Relaxed structures: F-43m LiZnP(110) on Pnma YScO3(001)

2 cells of LiZnP(110) on 1 of YScO3(001), with [001] along [100]; the film is strained by +0.4% and −2.0% in the plane and +0.3% along its normal. The learned potential PET-MAD placed the film on the substrate, for up to three pairs of terminations. DFT then relaxed up to 6 Å on each side of the interface, with the rest of the substrate held and the rest of the film rigid, and the same atoms of each slab alone.

The interface (22 Li, 42 O, 22 P, 14 Sc, 14 Y and 22 Zn atoms), relaxed in r2SCAN+rVV10:
136
Lattice="5.7148 0 0 0 7.8883 0 0 0 53.76" pbc="T T F"
O 2.092 0.181 6.907
O 2.09 3.762 6.904
O 0.326 5.915 7.173
Y 3.076 1.974 7.644
Sc 0.224 3.983 7.688
Y 2.609 5.918 7.676
Sc 0.224 7.848 7.693
O 5.346 1.972 7.94
O 4.062 4.486 8.76
O 4.067 7.343 8.763
O 1.082 4.363 9.451
O 1.086 7.458 9.45
O 2.532 1.971 9.719
Y 5.357 5.912 10.229
Sc 2.9 3.961 10.395
Sc 2.902 7.87 10.396
Y 0.382 1.973 10.506
O 3.196 5.916 11.097
O 4.611 0.572 11.435
O 4.612 3.376 11.435
O 1.756 0.532 12.068
O 1.756 3.413 12.068
O 0.326 5.916 12.391
Y 3.221 1.972 12.991
Sc 0 0 13.093
Sc 0 3.944 13.093
Y 2.494 5.916 13.196
O 5.389 1.972 13.795
O 3.959 4.476 14.118
O 3.959 7.357 14.118
O 1.102 4.476 14.776
O 1.102 7.357 14.776
O 2.531 1.972 15.099
Y 5.351 5.916 15.699
Sc 2.857 0 15.801
Sc 2.857 3.944 15.801
Y 0.364 1.972 15.904
O 3.183 5.916 16.504
O 4.613 0.532 16.827
O 4.613 3.413 16.827
O 1.756 0.532 17.485
O 1.756 3.413 17.485
O 0.326 5.916 17.808
Y 3.221 1.972 18.407
Sc 0 0 18.51
Sc 0 3.944 18.51
Y 2.494 5.916 18.613
O 5.389 1.972 19.212
O 3.959 4.476 19.535
O 3.959 7.357 19.535
O 1.179 4.487 20.146
O 1.18 7.344 20.145
O 2.542 1.971 20.622
Y 5.361 5.916 21.093
Sc 2.87 3.953 21.213
Sc 2.87 7.879 21.212
Y 0.311 1.974 21.36
O 3.153 5.916 21.917
O 4.825 0.167 21.98
O 4.824 3.776 21.981
O 1.857 0.425 23.076
O 1.852 3.509 23.069
O 0.377 5.916 23.321
O 5.185 1.972 23.765
Sc 5.628 3.946 23.794
Sc 5.628 7.886 23.794
Y 2.631 5.923 23.977
Y 3.035 1.973 24.191
O 3.88 4.15 25.017
O 3.882 7.683 25.02
P 1.012 1.973 26.456
Li 2.595 4.041 26.457
P 0.976 5.917 26.491
Li 2.595 7.793 26.46
Zn 5.287 3.975 26.677
Zn 5.288 7.858 26.677
Zn 2.378 1.972 28.5
Li 5.323 1.972 28.539
Zn 2.384 5.916 28.533
P 3.832 0.006 28.584
P 3.832 3.939 28.584
Li 5.3 5.916 28.573
Li 2.436 0.005 30.585
Zn 5.276 0.004 30.586
P 0.987 1.972 30.575
Li 2.436 3.939 30.585
Zn 5.276 3.94 30.586
P 0.989 5.916 30.58
P 3.846 -0.001 32.597
Zn 2.413 1.972 32.596
Li 5.293 1.973 32.597
P 3.846 3.943 32.597
Zn 2.413 5.916 32.596
Li 5.293 5.917 32.597
Li 2.435 0.001 34.614
Zn 5.27 0 34.614
P 0.988 1.971 34.615
Li 2.435 3.945 34.614
Zn 5.27 3.944 34.614
P 0.988 5.915 34.615
P 3.846 -0.001 36.632
Zn 2.413 1.972 36.631
Li 5.293 1.973 36.632
P 3.846 3.943 36.632
Zn 2.413 5.916 36.631
Li 5.293 5.917 36.632
Li 2.435 0.001 38.65
Zn 5.27 0 38.649
Li 2.435 3.945 38.65
Zn 5.27 3.944 38.649
P 0.988 1.971 38.65
P 0.988 5.915 38.65
P 3.846 -0.001 40.668
Zn 2.413 1.972 40.667
Li 5.293 1.973 40.668
P 3.846 3.943 40.668
Zn 2.413 5.916 40.667
Li 5.293 5.917 40.668
Li 2.443 0.002 42.679
Zn 5.283 0 42.664
P 0.996 1.973 42.66
Li 2.443 3.946 42.679
Zn 5.283 3.945 42.664
P 0.996 5.917 42.66
Li 5.248 1.976 44.615
Li 5.248 5.92 44.615
P 3.812 0.003 44.721
Zn 2.368 1.974 44.723
P 3.812 3.947 44.721
Zn 2.368 5.918 44.723
Zn 5.609 0.005 46.283
Zn 5.609 3.949 46.283
P 1.007 1.978 46.725
P 1.007 5.922 46.725
Li 2.489 0.007 46.913
Li 2.489 3.951 46.913

The strained slab of F-43m LiZnP(110) alone (22 Li, 22 P and 22 Zn atoms), relaxed in r2SCAN+rVV10:
66
Lattice="5.7148 0 0 0 7.8883 0 0 0 33.6" pbc="T T F"
Li 2.493 3.942 6.476
Li 2.493 7.886 6.476
P 0.986 1.97 6.673
P 0.986 5.914 6.673
Zn 5.596 3.942 7.139
Zn 5.596 7.886 7.139
Zn 2.36 1.969 8.677
P 3.802 3.941 8.703
Zn 2.36 5.913 8.676
P 3.802 7.885 8.703
Li 5.246 1.969 8.793
Li 5.246 5.913 8.793
Li 2.436 3.941 10.74
Li 2.437 7.885 10.74
P 0.982 1.968 10.758
Zn 5.271 3.941 10.76
P 0.981 5.912 10.758
Zn 5.271 7.885 10.76
Zn 2.405 1.967 12.761
Li 5.285 1.968 12.762
P 3.838 3.939 12.762
Zn 2.405 5.911 12.761
Li 5.285 5.912 12.762
P 3.838 7.883 12.762
P 0.981 1.967 14.78
Li 2.428 3.94 14.78
Zn 5.263 3.939 14.779
P 0.981 5.911 14.78
Li 2.428 7.885 14.78
Zn 5.263 7.883 14.779
Zn 2.405 1.967 16.797
Li 5.285 1.968 16.798
P 3.838 3.939 16.798
Zn 2.405 5.911 16.797
Li 5.285 5.912 16.798
P 3.838 7.883 16.798
P 0.981 1.967 18.816
Li 2.428 3.94 18.816
Zn 5.263 3.939 18.814
P 0.981 5.911 18.816
Li 2.428 7.885 18.816
Zn 5.263 7.883 18.814
Zn 2.405 1.967 20.832
Li 5.285 1.968 20.833
P 3.838 3.939 20.833
Zn 2.405 5.911 20.832
Li 5.285 5.912 20.833
P 3.838 7.883 20.833
P 0.988 1.968 22.825
Li 2.435 3.941 22.844
Zn 5.276 3.94 22.83
P 0.988 5.912 22.825
Li 2.435 7.886 22.844
Zn 5.276 7.884 22.83
Li 5.24 1.971 24.781
Li 5.24 5.915 24.781
Zn 2.361 1.97 24.889
P 3.804 3.942 24.887
Zn 2.361 5.914 24.889
P 3.804 7.886 24.887
Zn 5.601 0 26.448
Zn 5.601 3.944 26.448
P 0.999 1.973 26.89
P 0.999 5.917 26.89
Li 2.481 0.002 27.078
Li 2.481 3.946 27.078
